Relaxed surfaces of NTi3C2 (P-3m1)

Miller indices refer to the conventional cell with roughly a = 3.0 Å, c = 7.4 Å. A slab's termination, or an adsorbate's site, needn't be the most stable one. Unless it was free, the lattice is the bulk crystal's, which may come from another functional.

A (01-12) slab (8 C, 4 N and 12 Ti atoms), relaxed in r2SCAN:
24
Lattice="3.0358 0 0 0 9.1197 0 0 0 21.1771" pbc="T T F"
C 1.518 4.579 7.303
C 1.518 1.487 7.353
Ti 0 3.047 7.433
N 1.518 7.613 7.39
Ti 0 0.005 7.512
Ti 0 6.082 7.456
N 0 0.001 9.493
Ti 1.518 1.556 9.537
C 0 3.023 9.497
Ti 1.518 4.559 9.528
C 0 6.095 9.49
Ti 1.518 7.564 9.545
Ti 0 3.071 11.632
Ti 0 6.076 11.649
Ti 0 9.079 11.64
N 1.518 1.515 11.684
C 1.518 4.54 11.687
C 1.518 7.612 11.68
Ti 1.518 1.511 13.665
Ti 1.518 4.553 13.721
Ti 1.518 7.588 13.745
C 0 0.029 13.825
N 0 3.022 13.787
C 0 6.056 13.874

A (01-12) slab with H added as an adsorbate (16 C, 1 H, 8 N and 24 Ti atoms), relaxed in r2SCAN with the first 24 atoms held:
49
Lattice="6.0715 0 0 0 9.1197 0 0 0 21.1771" pbc="T T F"
C 1.518 1.487 6.103
C 4.554 1.487 6.103
C 1.518 4.579 6.053
C 4.554 4.579 6.053
N 1.518 7.613 6.14
N 4.554 7.613 6.14
Ti 0 3.047 6.183
Ti 3.036 3.047 6.183
Ti 0 6.082 6.206
Ti 3.036 6.082 6.206
Ti 0 0.005 6.262
Ti 3.036 0.005 6.262
N 0 0.001 8.243
N 3.036 0.001 8.243
C 0 3.023 8.247
C 3.036 3.023 8.247
C 0 6.095 8.24
C 3.036 6.095 8.24
Ti 1.518 1.556 8.287
Ti 4.554 1.556 8.287
Ti 1.518 4.559 8.278
Ti 4.554 4.559 8.278
Ti 1.518 7.564 8.295
Ti 4.554 7.564 8.295
N 1.516 1.515 10.431
N 4.555 1.515 10.431
Ti 0 3.063 10.378
Ti 3.036 3.058 10.368
C 1.515 4.541 10.444
C 4.557 4.541 10.444
Ti 0 6.085 10.402
Ti 3.036 6.077 10.397
C 1.516 7.611 10.434
C 4.555 7.611 10.434
Ti 0 9.084 10.38
Ti 3.036 9.092 10.368
Ti 1.51 1.507 12.408
Ti 4.561 1.507 12.408
N 0 3.004 12.532
Ti 1.553 4.514 12.457
Ti 4.519 4.514 12.457
Ti 1.548 7.62 12.473
Ti 4.523 7.62 12.473
C 0 0.029 12.574
C 3.036 0.017 12.576
N 3.036 3.022 12.551
C 3.036 6.044 12.618
C 0 6.032 12.696
H 0 6.398 13.755

A (01-12) slab (16 C, 8 N and 24 Ti atoms), relaxed in HSE06+D4 with the first 24 atoms held:
48
Lattice="6.0715 0 0 0 9.1197 0 0 0 21.1771" pbc="T T F"
C 1.518 1.487 6.103
C 4.554 1.487 6.103
C 1.518 4.579 6.053
C 4.554 4.579 6.053
N 1.518 7.613 6.14
N 4.554 7.613 6.14
Ti 0 3.047 6.183
Ti 3.036 3.047 6.183
Ti 0 6.082 6.206
Ti 3.036 6.082 6.206
Ti 0 0.005 6.262
Ti 3.036 0.005 6.262
N 0 0.001 8.243
N 3.036 0.001 8.243
C 0 3.023 8.247
C 3.036 3.023 8.247
C 0 6.095 8.24
C 3.036 6.095 8.24
Ti 1.518 1.556 8.287
Ti 4.554 1.556 8.287
Ti 1.518 4.559 8.278
Ti 4.554 4.559 8.278
Ti 1.518 7.564 8.295
Ti 4.554 7.564 8.295
N 1.518 1.514 10.398
N 4.554 1.514 10.398
Ti 0 3.078 10.353
Ti 3.036 3.078 10.353
C 1.518 4.541 10.404
C 4.554 4.541 10.404
Ti 0 6.078 10.368
Ti 3.036 6.078 10.368
C 1.518 7.613 10.395
C 4.554 7.613 10.395
Ti 0 9.075 10.356
Ti 3.036 9.075 10.356
Ti 1.518 1.505 12.353
Ti 4.554 1.505 12.353
Ti 1.518 4.562 12.413
Ti 4.554 4.562 12.413
Ti 1.518 7.588 12.436
Ti 4.554 7.588 12.436
C 0 0.032 12.51
C 3.036 0.032 12.51
N 0 3.02 12.47
N 3.036 3.02 12.47
C 0 6.055 12.563
C 3.036 6.055 12.563

A (01-12) slab with H added as an adsorbate (16 C, 1 H, 8 N and 24 Ti atoms), relaxed in HSE06+D4 with the first 24 atoms held:
49
Lattice="6.0715 0 0 0 9.1197 0 0 0 21.1771" pbc="T T F"
C 1.518 1.487 6.103
C 4.554 1.487 6.103
C 1.518 4.579 6.053
C 4.554 4.579 6.053
N 1.518 7.613 6.14
N 4.554 7.613 6.14
Ti 0 3.047 6.183
Ti 3.036 3.047 6.183
Ti 0 6.082 6.206
Ti 3.036 6.082 6.206
Ti 0 0.005 6.262
Ti 3.036 0.005 6.262
N 0 0.001 8.243
N 3.036 0.001 8.243
C 0 3.023 8.247
C 3.036 3.023 8.247
C 0 6.095 8.24
C 3.036 6.095 8.24
Ti 1.518 1.556 8.287
Ti 4.554 1.556 8.287
Ti 1.518 4.559 8.278
Ti 4.554 4.559 8.278
Ti 1.518 7.564 8.295
Ti 4.554 7.564 8.295
Ti 0 3.069 10.348
Ti 3.036 3.063 10.338
Ti 0 9.08 10.344
Ti 3.036 9.088 10.333
N 1.516 1.515 10.395
N 4.555 1.515 10.395
C 1.515 4.54 10.411
C 4.556 4.54 10.411
Ti 0 6.086 10.374
Ti 3.036 6.078 10.364
C 1.516 7.611 10.4
C 4.555 7.611 10.4
Ti 1.507 1.502 12.343
Ti 4.564 1.502 12.343
Ti 1.557 4.518 12.396
Ti 4.515 4.518 12.396
Ti 1.551 7.622 12.413
Ti 4.52 7.622 12.413
C 0 0.033 12.508
C 3.036 0.018 12.508
N 0 3 12.468
N 3.036 3.024 12.483
C 0 6.031 12.62
C 3.036 6.043 12.554
H 0 6.385 13.684
